Relaxed point defects in NaLi2Ga4SbTe6 (P1)

Each is one defect in a periodic cell, named by the atoms that it adds and removes. Nearby atoms may have rearranged, and its site needn't be the most stable one. Unless it was free, the lattice is the bulk crystal's, which may come from another functional.

One interstitial Te atom (Ga16Li8Na4Sb4Te25, charge -1, atomic moments summing to 0.6 μB), loosely relaxed in r2SCAN:
57
Lattice="0.031 9.0148 -7.3416 -8.9588 7.537 0.0307 3.9762 4.712 14.8064" pbc="T T T"
Ga 0.119 9.108 -6.995
Ga -3.769 9.599 -5.161
Te -5.14 14.598 -4.506
Te -2.643 11.259 -3.439
Ga -0.196 10.316 -3.067
Li -7.174 14.583 -2.606
Te -0.839 7.899 -2.261
Te -6.851 12.075 -1.568
Na -2.441 3.402 -0.862
Na -4.027 11.644 -0.682
Te -4.123 15.112 -0.594
Te -4.29 8.627 -0.095
Te -7.272 15.664 0.184
Ga -1.802 8.035 0.266
Ga 1.091 5.529 0.614
Te -1.467 5.486 1.02
Ga 0.256 11.655 1.197
Te -2.024 12.756 1.23
Ga -5.276 15.089 1.754
Sb -0.238 9.203 2.082
Sb -7.777 9.299 2.086
Ga -5.388 8.159 2.259
Te -6.125 12.792 2.645
Te 1.617 13.128 2.943
Li -3.547 12.007 3.372
Te -4.734 17.046 3.422
Li -2.535 4.956 3.487
Te -4.014 9.431 4.174
Ga -2.33 16.348 4.263
Ga -1.462 8.796 4.448
Te -0.73 6.32 5.081
Li 1.786 5.266 5.182
Te -2.483 13.887 5.162
Li 0.117 13.035 5.295
Te 1.164 2.732 6.078
Na 2.759 9.605 6.055
Te -0.127 10.427 6.07
Na -5.146 8.987 6.97
Te -6.065 14.343 7.191
Te 1.513 14.272 7.36
Ga -1.727 6.112 7.498
Ga -3.531 13.782 7.596
Te -3.566 11.233 8.266
Te -4.857 18.735 8.309
Ga -1.106 10.348 8.51
Ga -2.416 17.799 8.524
Ga 1.575 6.626 9.437
Sb -0.875 7.745 9.362
Sb -2.318 15.243 9.439
Te 0.076 11.757 10.388
Li 2.622 10.816 10.506
Li -4.788 10.899 10.632
Te 2.722 8.176 11.19
Ga -3.82 14.893 11.703
Te -3.868 12.471 12.685
Li -1.285 11.602 12.814
Te -1.332 8.922 13.452

One interstitial Sb atom (Ga16Li8Na4Sb5Te24, charge +1), loosely relaxed in r2SCAN:
57
Lattice="0.031 9.0148 -7.3416 -8.9588 7.537 0.0307 3.9762 4.712 14.8064" pbc="T T T"
Ga -6.348 13.215 -6.368
Te -4.987 14.605 -4.564
Te -2.534 11.208 -3.802
Ga -0.097 10.404 -3.203
Li -6.645 14.672 -2.466
Te -0.267 7.976 -2.258
Li -5.058 6.955 -2.131
Te -7.622 12.18 -1.909
Na -2.352 3.645 -0.869
Na -2.392 10.854 -0.916
Sb -5.384 12.192 -0.305
Te -3.691 8.305 -0.123
Te -5.157 15.082 0.034
Ga -8.806 7.807 0.128
Ga -1.115 7.734 0.268
Ga -2.39 15.152 0.344
Te -0.835 5.274 1.139
Ga 0.177 11.709 1.301
Te -2.255 12.723 1.351
Ga -7.3 11.912 1.57
Sb -7.506 9.237 1.996
Ga -5.03 8.139 2.132
Sb 0.122 9.148 2.142
Ga -6.377 15.561 2.463
Te 1.534 13.288 2.864
Li -2.477 4.873 3.191
Li -3.83 12.289 3.56
Te -6.389 13.237 3.618
Te -4.838 17.35 3.604
Te -3.854 9.565 4.021
Ga -2.43 16.47 4.292
Ga -1.368 8.798 4.404
Te -2.442 14.008 5.124
Li 0.106 13.053 5.213
Te -1.441 6.291 5.261
Li 1.068 5.457 5.8
Te -0.136 10.439 6.025
Te 1.034 2.776 6.132
Na 2.795 9.937 6.279
Na -5.189 9.17 6.728
Te 1.599 14.42 7.098
Te -6.157 14.587 7.163
Ga -3.627 13.874 7.461
Te -3.659 11.342 8.194
Ga -1.233 10.382 8.417
Te -4.758 19.01 8.424
Sb -2.272 15.313 9.192
Ga 1.377 6.765 9.304
Sb -1.14 7.799 9.301
Ga 0.232 14.257 9.333
Te 0.142 11.771 10.198
Li 2.723 10.887 10.61
Li -4.858 11.098 10.594
Te 2.637 8.145 11.087
Ga -3.789 14.867 11.32
Te -3.642 12.565 12.551
Te -1.294 9.034 13.385

One interstitial Sb atom (Ga16Li8Na4Sb5Te24, charge +3), relaxed in r2SCAN:
57
Lattice="0.031 9.0148 -7.3416 -8.9588 7.537 0.0307 3.9762 4.712 14.8064" pbc="T T T"
Ga -6.443 13.217 -6.278
Te -5.07 14.636 -4.523
Li -1.328 6.316 -4.113
Te -2.405 11.108 -3.611
Ga 0.027 10.253 -3.217
Te -0.03 7.859 -2.212
Li -6.489 14.43 -2.215
Te -6.706 11.857 -1.375
Na -2.489 3.574 -1.1
Na -3.865 11.152 -1.023
Te -3.669 8.308 -0.211
Te -4.972 15.209 -0.025
Ga -8.904 7.612 0.105
Ga -1.133 7.747 0.183
Te -2.107 12.674 0.824
Te -1.144 5.237 0.966
Ga -7.762 11.641 1.025
Ga 0.259 11.727 1.254
Sb -7.585 9.113 1.883
Ga -5.083 8.11 1.977
Sb 0.184 9.15 2.017
Ga -6.275 15.663 2.201
Li -3.737 12.417 2.897
Te -6.489 13.091 3.006
Te 1.457 13.222 3.017
Li -2.573 4.752 3.176
Te -3.791 9.735 3.747
Te -4.921 17.302 3.701
Ga -1.289 8.913 4.311
Ga -2.517 16.475 4.298
Te -1.604 6.448 5.112
Te -2.591 13.949 5.14
Li 0.867 5.544 5.288
Li 0.009 13.049 5.346
Sb -5.189 11.974 5.546
Te 1.219 2.862 6.047
Te -0.098 10.441 6.045
Na 2.759 9.721 6.331
Na -4.974 8.961 6.575
Te -6.158 14.342 7.199
Te 1.54 14.427 7.151
Ga -2.367 6.224 7.623
Ga -3.488 13.973 7.683
Te -3.625 11.325 8.245
Ga -1.133 10.303 8.443
Te -4.896 18.871 8.444
Sb -1.095 7.744 9.361
Ga 0.288 14.306 9.439
Ga 1.405 6.674 9.501
Sb -2.227 15.392 9.491
Te 0.043 11.795 10.252
Li -4.963 11.002 10.618
Te 2.807 8.264 11.018
Ga -3.773 14.894 11.707
Te -3.732 12.441 12.554
Li -1.16 11.582 12.739
Te -1.414 8.944 13.459

One interstitial Sb atom (Ga16Li8Na4Sb5Te24, charge -1), loosely relaxed in r2SCAN:
57
Lattice="0.031 9.0148 -7.3416 -8.9588 7.537 0.0307 3.9762 4.712 14.8064" pbc="T T T"
Ga -6.33 13.147 -6.265
Te -4.951 14.679 -4.586
Li -1.249 6.198 -4.093
Te -3.039 11.026 -3.229
Ga -0.558 10.164 -2.958
Te 0.057 7.748 -2.224
Li -6.228 14.826 -2.191
Te -6.648 12.177 -1.549
Na -2.324 3.37 -0.671
Na -4.257 10.87 -0.384
Te -3.35 8.068 -0.349
Te -4.732 16.16 -0.307
Ga -0.837 7.639 0.257
Te -2.388 12.845 0.919
Ga -7.221 12.072 1.009
Ga 0.022 11.825 1.061
Te -0.826 5.205 1.152
Sb -0.024 1.748 1.907
Ga -4.609 8.141 1.89
Sb 0.367 9.306 1.962
Ga -6.008 16.114 1.99
Sb -6.39 9.995 2.454
Te -6.084 13.657 2.83
Te 1.38 13.183 2.912
Li -3.721 12.357 3.218
Li -2.456 4.647 3.335
Te -3.222 9.638 3.66
Te -4.746 17.563 3.792
Ga -0.873 8.823 4.326
Ga -2.41 16.492 4.322
Li 1.405 5.345 5.066
Te -1.111 6.35 5.131
Te -2.632 14.008 5.145
Li -0.146 12.961 5.2
Te 0.886 2.775 5.939
Na -5.102 9.976 5.967
Te 0.104 10.44 6.142
Na 2.853 9.358 6.283
Te -6.214 14.114 7.224
Te 1.225 14.17 7.214
Ga -2.297 6.347 7.491
Ga 3.82 13.584 7.64
Ga -3.619 13.813 7.596
Te -3.529 11.262 8.238
Te -4.854 18.614 8.385
Ga -1.093 10.3 8.501
Sb -1.025 7.741 9.356
Sb -2.418 15.285 9.43
Ga 1.449 6.677 9.486
Ga 0.05 14.228 9.593
Te 0.107 11.705 10.38
Li -4.889 11.224 10.602
Te 2.665 8.2 11.266
Ga -3.809 15.024 11.767
Te -3.766 12.569 12.743
Li -1.217 11.53 12.789
Te -1.22 8.914 13.512

One interstitial Sb atom (Ga16Li8Na4Sb5Te24, charge -3), relaxed in r2SCAN:
57
Lattice="0.031 9.0148 -7.3416 -8.9588 7.537 0.0307 3.9762 4.712 14.8064" pbc="T T T"
Ga -6.391 13.187 -6.288
Te -4.911 14.482 -4.523
Li -1.221 6.257 -4.228
Te -2.825 11.065 -3.652
Ga -0.366 10.111 -3.203
Te 0.044 7.66 -2.219
Li -6.256 14.531 -2.123
Te -6.598 11.874 -1.324
Te 0.082 12.022 -1.349
Na -2.563 3.485 -0.969
Na -3.731 11.096 -0.793
Te -4.597 16.131 -0.541
Te -3.6 8.168 -0.317
Ga -1.063 7.675 0.161
Ga -8.796 8.047 0.264
Te -1.094 5.16 0.98
Ga -7.639 11.703 1.129
Ga -0.214 11.748 1.262
Te -2.568 12.874 1.328
Ga -6.133 15.804 1.634
Ga -4.962 8.012 1.96
Sb 0.225 9.182 1.986
Sb -7.384 9.308 2.407
Te -6.313 13.411 2.661
Te 1.459 13.193 2.841
Li -2.325 4.774 3.359
Te -3.464 9.519 3.586
Li -4.11 12.233 3.641
Te -4.871 17.298 3.559
Ga -2.468 16.466 4.226
Ga -1.028 8.873 4.438
Sb -6.037 10.252 4.939
Te -2.593 13.994 5.135
Li 1.678 5.264 5.159
Te -0.916 6.363 5.202
Li -0.012 13.062 5.219
Te 0.17 10.518 6.155
Na 3.046 9.718 6.336
Te 1.413 14.333 7.119
Te -6.184 14.357 7.159
Ga -2.281 6.231 7.495
Ga -3.64 13.83 7.569
Na -6.157 9.691 7.911
Te -3.511 11.237 8.062
Te -4.737 19.039 8.407
Ga -1.063 10.33 8.465
Sb -1.026 7.751 9.311
Ga 0.079 14.281 9.33
Sb -2.391 15.315 9.325
Ga 1.48 6.741 9.423
Te 0.141 11.796 10.276
Li -4.781 11.044 10.49
Te 2.766 8.266 11.15
Ga -3.708 15 11.663
Te -3.779 12.545 12.469
Li -1.228 11.644 12.641
Te -1.414 9.018 13.393

One interstitial Sb atom (Ga16Li8Na4Sb5Te24, charge +2, atomic moments summing to 0.5 μB), relaxed in r2SCAN:
57
Lattice="0.031 9.0148 -7.3416 -8.9588 7.537 0.0307 3.9762 4.712 14.8064" pbc="T T T"
Te -5.097 14.661 -4.578
Li -1.18 6.29 -4.066
Te -2.435 11.164 -3.592
Ga 0.006 10.314 -3.226
Li -6.517 14.442 -2.279
Te -0.026 7.934 -2.18
Te -6.751 11.876 -1.432
Na -3.895 11.285 -0.982
Te -3.731 8.401 -0.227
Te -4.934 15.308 -0.192
Ga -8.903 7.617 0.14
Ga -1.209 7.798 0.189
Te -1.257 5.252 0.861
Te -2.155 12.734 0.935
Ga -7.835 11.728 0.955
Ga 0.209 11.743 1.273
Sb -7.615 9.183 1.87
Ga -5.108 8.166 1.988
Sb 0.143 9.172 2.016
Ga -6.323 15.626 2.019
Te -6.522 13.134 2.808
Li -3.829 12.393 2.992
Te 1.515 13.181 3.012
Li -2.587 4.809 3.145
Te -4.925 17.189 3.611
Te -3.821 9.698 3.821
Ga -1.295 8.92 4.346
Ga -2.527 16.365 4.272
Li 0.988 5.61 5.147
Te -1.515 6.422 5.087
Te -2.58 13.859 5.148
Li 0.041 12.998 5.345
Sb -5.299 11.873 5.608
Te 1.125 2.92 6.051
Te -0.063 10.4 6.114
Na 2.81 9.648 6.269
Na -4.942 9.129 6.838
Te -6.118 14.289 7.219
Te 1.528 14.4 7.188
Ga -2.354 6.254 7.577
Ga -3.445 13.85 7.691
Te -4.897 18.844 8.41
Te -3.459 11.291 8.455
Ga -2.463 17.899 8.494
Ga -1.024 10.314 8.576
Sb -1.064 7.715 9.367
Ga 1.419 6.631 9.487
Ga 0.292 14.297 9.493
Sb -2.229 15.357 9.461
Te 0.223 11.795 10.354
Li -4.906 10.907 10.698
Te 2.803 8.234 11.018
Ga -3.77 14.878 11.672
Te -3.736 12.444 12.587
Li -1.156 11.583 12.74
Te -1.468 8.928 13.401
Na 1.411 8.227 13.659

One interstitial Sb atom (Ga16Li8Na4Sb5Te24, charge -2, atomic moments summing to 0.6 μB), relaxed in r2SCAN:
57
Lattice="0.031 9.0148 -7.3416 -8.9588 7.537 0.0307 3.9762 4.712 14.8064" pbc="T T T"
Ga -6.397 13.185 -6.288
Te -4.925 14.513 -4.517
Li -1.217 6.234 -4.216
Te -2.681 11.039 -3.716
Ga -0.262 10.123 -3.171
Te 0.035 7.689 -2.215
Li -6.276 14.516 -2.109
Te -6.587 11.867 -1.331
Te 0.207 12.036 -1.335
Na -2.585 3.456 -0.985
Na -3.706 11.11 -0.884
Te -4.668 16.097 -0.473
Te -3.641 8.167 -0.352
Ga -1.109 7.657 0.159
Ga -8.775 8.005 0.31
Te -1.098 5.143 0.959
Ga -7.622 11.724 1.121
Ga -0.22 11.743 1.268
Te -2.578 12.861 1.292
Ga -6.147 15.795 1.72
Ga -4.94 8.014 1.95
Sb 0.202 9.168 1.962
Sb -7.326 9.332 2.411
Te -6.326 13.407 2.707
Te 1.444 13.182 2.827
Li -2.357 4.774 3.323
Te -3.409 9.612 3.474
Te -4.902 17.306 3.599
Li -4.085 12.299 3.658
Ga -2.484 16.475 4.24
Ga -1.059 8.822 4.401
Sb -5.936 10.283 4.926
Li 1.654 5.316 5.172
Te -1.002 6.349 5.185
Li -0.016 13.065 5.206
Te -2.575 14.01 5.154
Te 0.065 10.493 6.086
Na 2.95 9.727 6.353
Te 1.462 14.298 7.111
Te -6.175 14.37 7.167
Ga -2.311 6.244 7.526
Ga -3.628 13.847 7.583
Na -6.131 9.703 7.917
Te -3.523 11.267 8.126
Te -4.753 19.013 8.417
Ga -1.089 10.323 8.456
Sb -1.034 7.756 9.322
Ga 0.109 14.256 9.314
Sb -2.363 15.317 9.347
Ga 1.476 6.736 9.419
Te 0.158 11.773 10.252
Li -4.807 11.05 10.539
Te 2.764 8.249 11.153
Ga -3.715 14.981 11.67
Te -3.786 12.544 12.52
Li -1.248 11.621 12.592
Te -1.422 9.025 13.396

One interstitial Na atom (Ga16Li8Na5Sb4Te24, charge +1), relaxed in r2SCAN:
57
Lattice="0.031 9.0148 -7.3416 -8.9588 7.537 0.0307 3.9762 4.712 14.8064" pbc="T T T"
Ga -6.385 13.205 -6.255
Te -5.043 14.645 -4.485
Li -1.278 6.269 -4.112
Te -2.4 11.121 -3.605
Ga 0.044 10.296 -3.101
Te -0.05 7.84 -2.21
Li -6.486 14.432 -2.181
Li -5.135 6.9 -2.077
Te -6.665 11.86 -1.323
Na -2.519 3.54 -0.984
Na -3.831 11.11 -0.994
Te -3.659 8.264 -0.178
Te -4.921 15.352 -0.092
Ga -8.842 7.663 0.181
Ga -1.104 7.736 0.214
Te -2.142 12.696 0.857
Te -1.103 5.224 1.001
Ga -7.673 11.709 1.12
Ga 0.256 11.733 1.135
Sb -7.544 9.151 1.971
Sb 0.222 9.174 2.012
Ga -5.018 8.153 2.062
Ga -6.25 15.619 2.161
Te 1.472 13.237 2.924
Li -3.642 12.418 3.006
Te -6.358 13.11 2.984
Li -2.525 4.799 3.244
Te -4.905 17.256 3.721
Te -3.74 9.715 3.819
Ga -1.265 8.906 4.293
Ga -2.483 16.444 4.317
Te -1.405 6.431 5.141
Te -2.523 13.962 5.178
Li 1.088 5.507 5.317
Li 0.063 13.073 5.294
Na -5.022 12.014 5.585
Te 1.271 2.82 6.029
Te -0.125 10.472 6.061
Na 2.739 9.772 6.364
Na -4.946 9.121 6.619
Te -6.16 14.432 7.201
Te 1.571 14.383 7.196
Ga -2.328 6.239 7.607
Ga -3.561 13.933 7.663
Te -3.612 11.336 8.318
Ga -1.167 10.34 8.481
Te -4.832 18.892 8.462
Sb -1.066 7.763 9.371
Ga 1.466 6.733 9.451
Ga 0.276 14.295 9.479
Sb -2.255 15.357 9.465
Te 0.118 11.778 10.286
Li -4.948 10.974 10.647
Te 2.78 8.256 11.146
Ga -3.758 14.938 11.73
Te -3.74 12.473 12.589
Te -1.403 8.99 13.457

One interstitial Li atom (Ga16Li9Na4Sb4Te24, charge +1), relaxed in r2SCAN:
57
Lattice="0.031 9.0148 -7.3416 -8.9588 7.537 0.0307 3.9762 4.712 14.8064" pbc="T T T"
Ga -6.39 13.206 -6.251
Te -5.051 14.652 -4.478
Li -1.3 6.287 -4.113
Te -2.404 11.134 -3.596
Ga 0.049 10.32 -3.091
Te -0.058 7.859 -2.206
Li -6.501 14.434 -2.174
Li -5.133 6.895 -2.05
Te -6.677 11.861 -1.321
Na -2.492 3.557 -1.005
Na -3.838 11.138 -0.984
Te -3.658 8.284 -0.155
Te -4.93 15.34 -0.073
Ga -8.85 7.662 0.173
Ga -1.101 7.746 0.222
Te -2.128 12.69 0.877
Te -1.095 5.233 1.01
Ga -7.666 11.708 1.139
Ga 0.277 11.731 1.13
Sb -7.55 9.147 1.972
Sb 0.226 9.173 2.021
Ga -5.016 8.172 2.088
Ga -6.246 15.599 2.19
Te 1.479 13.231 2.931
Li -3.653 12.386 3.026
Te -6.33 13.083 3.03
Li -2.532 4.812 3.248
Te -4.896 17.268 3.713
Te -3.759 9.741 3.869
Ga -1.273 8.925 4.304
Ga -2.483 16.434 4.308
Te -1.402 6.441 5.143
Te -2.559 13.937 5.16
Li 1.093 5.491 5.307
Li 0.049 13.074 5.296
Li -5.011 12.107 5.619
Te 1.302 2.853 6.025
Te -0.083 10.467 6.058
Na 2.776 9.723 6.366
Na -4.981 9.109 6.594
Te -6.145 14.365 7.166
Te 1.566 14.398 7.195
Ga -2.333 6.228 7.606
Ga -3.55 13.924 7.648
Te -3.625 11.326 8.22
Ga -1.17 10.339 8.455
Te -4.839 18.892 8.46
Ga 1.466 6.713 9.429
Sb -1.066 7.76 9.359
Ga 0.278 14.306 9.483
Sb -2.258 15.354 9.464
Te 0.083 11.785 10.281
Li -4.922 10.987 10.589
Te 2.783 8.257 11.103
Ga -3.763 14.933 11.728
Te -3.741 12.466 12.581
Te -1.396 8.968 13.463

One interstitial Ga atom (Ga17Li8Na4Sb4Te24, charge +3), relaxed in r2SCAN:
57
Lattice="0.031 9.0148 -7.3416 -8.9588 7.537 0.0307 3.9762 4.712 14.8064" pbc="T T T"
Ga -8.853 16.635 -7.037
Ga -6.43 13.12 -6.226
Te -4.96 14.62 -4.557
Li -1.348 6.135 -4.039
Te -2.596 11.01 -3.343
Ga 0.009 10.292 -2.968
Te -0.145 7.81 -2.197
Li -6.569 14.453 -2.175
Na -3.817 13.585 -1.907
Te -6.28 11.64 -1.227
Ga -3.73 10.737 -0.894
Te -3.699 8.251 -0.092
Te -5.007 15.758 -0.112
Ga -0.998 7.704 0.278
Te -0.92 5.099 0.695
Te -2.509 12.486 0.856
Ga 0.045 11.627 1.145
Ga -7.486 11.714 1.251
Sb 0.184 9.13 2.132
Sb -7.614 9.156 2.066
Ga -6.247 15.65 2.227
Ga -5.095 8.198 2.254
Li -2.279 4.828 2.976
Te 1.153 13.185 2.951
Te -6.292 13.156 3.051
Li -3.717 12.344 3.344
Te -3.737 9.667 3.913
Te -4.958 17.221 3.861
Ga -1.305 8.84 4.408
Ga -2.547 16.36 4.411
Te -1.304 6.332 5.206
Te -2.514 13.901 5.261
Li 1.272 5.462 5.386
Li 0.052 13.046 5.505
Te 1.076 2.854 6.112
Te -0.213 10.408 6.19
Na 2.673 9.733 6.522
Na -5.048 9.639 6.58
Te -6.209 14.367 7.242
Te 1.527 14.377 7.466
Ga -2.451 6.281 7.631
Ga -3.679 13.775 7.63
Te -3.69 11.323 8.549
Ga -1.313 10.243 8.586
Te -4.845 18.866 8.61
Sb -2.361 15.254 9.434
Ga 1.45 6.668 9.471
Sb -1.112 7.669 9.471
Ga 0.063 14.105 9.613
Te 0.064 11.617 10.417
Li -5.24 10.918 10.734
Te 2.774 8.158 11.25
Ga -3.75 14.793 11.692
Te -3.894 12.389 12.675
Li -1.329 11.583 12.758
Te -1.488 8.987 13.503
Na 1.289 8.111 13.799

One interstitial Ga atom (Ga17Li8Na4Sb4Te24, charge +1), relaxed in r2SCAN:
57
Lattice="0.031 9.0148 -7.3416 -8.9588 7.537 0.0307 3.9762 4.712 14.8064" pbc="T T T"
Te -5.061 14.675 -4.567
Li -1.178 6.236 -4.117
Te -2.588 11.175 -3.627
Ga -0.178 10.378 -3.148
Te -0.023 7.884 -2.22
Li -6.399 14.262 -2.11
Te -6.63 11.754 -1.324
Na -2.567 3.536 -1.021
Na -3.779 11.14 -0.896
Te -3.63 8.241 -0.317
Te -4.912 15.772 -0.22
Ga -8.883 7.679 0.172
Ga -1.1 7.742 0.212
Te -1.126 5.222 0.943
Te -2.31 12.82 1.013
Ga -7.677 11.763 1.098
Ga 0.095 11.79 1.134
Ga -5.008 8.184 1.902
Sb -7.604 9.189 1.969
Sb 0.176 9.223 1.998
Ga -6.265 15.719 2.071
Te -6.308 13.193 2.839
Te 1.428 13.227 2.89
Li -2.52 4.877 3.231
Li -3.739 12.386 3.279
Te -3.726 9.642 3.774
Te -4.936 17.23 3.758
Ga -1.247 8.841 4.3
Ga -2.499 16.399 4.298
Ga -6.299 7.998 4.674
Te -1.258 6.367 5.147
Li 1.332 5.471 5.219
Te -2.525 13.94 5.186
Li 0.052 13.066 5.275
Te 1.102 2.843 6.007
Te -0.178 10.47 6.062
Na 2.667 9.676 6.401
Na -4.89 9.826 6.652
Te -6.174 14.333 7.163
Te 1.53 14.395 7.19
Ga -2.327 6.315 7.558
Ga -3.607 13.901 7.597
Te -4.85 18.891 8.412
Ga -1.118 10.36 8.536
Ga -2.438 17.898 8.489
Te -3.496 11.452 8.569
Ga 1.46 6.721 9.399
Sb -1.062 7.778 9.367
Ga 0.186 14.281 9.443
Sb -2.322 15.349 9.404
Te 0.243 11.786 10.299
Li -5.025 10.927 10.722
Te 2.757 8.235 11.127
Ga -3.784 14.917 11.673
Li -1.205 11.593 12.628
Te -3.783 12.47 12.59
Te -1.431 8.998 13.404

One interstitial Ga atom (Ga17Li8Na4Sb4Te24, charge +2, atomic moments summing to 0.6 μB), relaxed in r2SCAN:
57
Lattice="0.031 9.0148 -7.3416 -8.9588 7.537 0.0307 3.9762 4.712 14.8064" pbc="T T T"
Ga -6.431 13.112 -6.2
Te -5.011 14.571 -4.458
Li -1.332 6.162 -4.041
Te -2.55 11.037 -3.399
Ga 0.004 10.289 -2.989
Te -0.134 7.808 -2.188
Li -6.574 14.437 -2.087
Na -3.803 13.479 -1.796
Te -6.398 11.662 -1.261
Ga -3.748 10.637 -0.822
Te -3.715 8.004 -0.117
Te -4.976 15.79 -0.109
Ga -8.885 7.627 0.295
Ga -1.043 7.679 0.275
Te -0.969 5.093 0.776
Te -2.448 12.654 0.933
Ga -7.522 11.686 1.207
Ga 0.034 11.696 1.158
Sb -7.587 9.129 2.061
Sb 0.16 9.157 2.096
Ga -5.074 8.116 2.209
Ga -6.272 15.661 2.195
Li -2.329 4.818 3.039
Te -6.321 13.155 3.007
Te 1.248 13.191 2.957
Li -3.741 12.37 3.328
Te -3.732 9.664 3.831
Te -4.97 17.204 3.867
Ga -1.307 8.836 4.381
Ga -2.548 16.358 4.408
Te -1.322 6.35 5.229
Te -2.529 13.894 5.261
Li 1.256 5.462 5.356
Li 0.041 13.034 5.447
Te 1.071 2.857 6.104
Te -0.204 10.412 6.162
Na -5.03 9.666 6.514
Na 2.671 9.713 6.528
Te -6.209 14.348 7.244
Te 1.521 14.344 7.4
Ga -3.668 13.787 7.648
Ga -2.409 6.308 7.694
Te -3.664 11.314 8.525
Ga -1.262 10.292 8.586
Te -4.846 18.864 8.59
Ga 1.443 6.683 9.481
Sb -1.089 7.736 9.49
Sb -2.361 15.257 9.456
Ga 0.113 14.183 9.601
Te 0.09 11.685 10.401
Li -5.164 10.903 10.74
Te 2.751 8.184 11.24
Ga -3.777 14.849 11.723
Li -1.348 11.539 12.704
Te -3.887 12.418 12.666
Te -1.496 8.969 13.517
Na 1.3 8.12 13.821

Te in place of one Na atom (Ga16Li8Na3Sb4Te25, charge +1), loosely relaxed in r2SCAN:
56
Lattice="0.031 9.0148 -7.3416 -8.9588 7.537 0.0307 3.9762 4.712 14.8064" pbc="T T T"
Ga -6.404 13.171 -6.296
Te -5.044 14.593 -4.541
Li -1.248 6.255 -4.149
Te -2.431 11.092 -3.648
Ga -0.007 10.203 -3.235
Te -0.013 7.801 -2.236
Li -6.419 14.475 -2.189
Te -6.591 11.876 -1.348
Na -2.554 3.551 -0.994
Na -3.763 11.059 -0.981
Te -3.675 8.195 -0.265
Te -4.902 15.832 -0.182
Ga -8.84 7.689 0.178
Ga -1.124 7.722 0.173
Te -1.089 5.214 0.97
Te -2.493 12.833 1.039
Ga -7.642 11.737 1.076
Ga -0.08 11.8 1.193
Sb -7.492 9.164 1.936
Ga -4.962 8.1 2.017
Sb 0.153 9.21 1.975
Ga -6.274 15.711 2.136
Te -6.286 13.171 2.84
Te 1.336 13.233 2.902
Li -2.514 4.785 3.224
Li -3.772 12.225 3.376
Te -4.919 17.222 3.803
Te -3.752 9.495 3.863
Ga -1.291 8.784 4.235
Ga -2.493 16.376 4.329
Te -1.219 6.307 5.128
Li 1.401 5.512 5.219
Te -2.524 13.901 5.177
Li 0.053 13.037 5.332
Te 0.832 2.918 6.025
Te -0.172 10.404 6.004
Na 2.677 9.68 6.426
Te -5.507 9.68 7.195
Te -6.162 14.332 7.199
Te 1.569 14.39 7.176
Ga -2.249 6.31 7.547
Ga -3.597 13.903 7.578
Te -4.836 18.898 8.413
Ga -1.076 10.278 8.459
Te -3.476 11.418 8.605
Ga 1.484 6.73 9.448
Sb -1.041 7.753 9.396
Ga 0.238 14.283 9.429
Sb -2.291 15.323 9.403
Te 0.153 11.771 10.256
Li -5.108 10.919 10.736
Te 2.781 8.26 11.151
Ga -3.737 14.973 11.697
Li -1.224 11.582 12.648
Te -3.786 12.506 12.573
Te -1.428 8.981 13.417

Te in place of one Na atom (Ga16Li8Na3Sb4Te25, charge +3), loosely relaxed in r2SCAN:
56
Lattice="0.031 9.0148 -7.3416 -8.9588 7.537 0.0307 3.9762 4.712 14.8064" pbc="T T T"
Te -5.084 14.524 -4.462
Li -1.349 6.249 -4.138
Te -2.46 11.09 -3.659
Ga -0.073 10.158 -3.22
Te -0.11 7.772 -2.203
Li -6.519 14.455 -2.148
Li -5.142 6.949 -2.031
Te -6.634 11.871 -1.359
Na -2.569 3.551 -1.006
Na -3.815 11.099 -1.04
Te -3.685 8.321 -0.073
Te -4.869 15.71 -0.121
Ga -8.875 7.659 0.118
Ga -1.148 7.683 0.223
Te -2.291 12.767 0.888
Te -1.126 5.194 1.008
Ga -7.669 11.747 1.047
Ga 0.119 11.794 1.251
Sb -7.597 9.161 1.932
Ga -5.19 7.965 2.033
Sb 0.137 9.207 1.994
Ga -6.307 15.778 2.241
Te -6.243 13.202 2.758
Te 1.436 13.247 2.951
Li -3.683 12.433 3.237
Li -2.528 4.781 3.256
Te -3.689 9.582 3.744
Te -4.921 17.285 3.838
Ga -1.127 8.811 4.37
Ga -2.487 16.449 4.37
Te -1.235 6.335 5.146
Li 1.41 5.498 5.158
Te -2.521 13.962 5.157
Li 0.039 13.103 5.306
Te 0.984 2.83 6.007
Te -0.127 10.491 6.069
Te -5.045 9.521 6.372
Na 2.71 9.685 6.492
Te -6.202 14.321 7.17
Te 1.553 14.395 7.15
Ga -3.642 13.919 7.532
Ga -2.153 6.3 7.602
Te -3.546 11.335 8.399
Ga -1.088 10.266 8.498
Ga -2.486 17.851 8.524
Te -4.862 18.924 8.482
Sb -1.011 7.762 9.449
Ga 0.228 14.281 9.395
Sb -2.31 15.29 9.393
Ga 1.519 6.736 9.453
Te 0.053 11.8 10.283
Li -5.012 10.953 10.712
Te 2.781 8.267 11.147
Ga -3.755 14.964 11.681
Te -3.729 12.51 12.559
Te -1.436 9.037 13.469
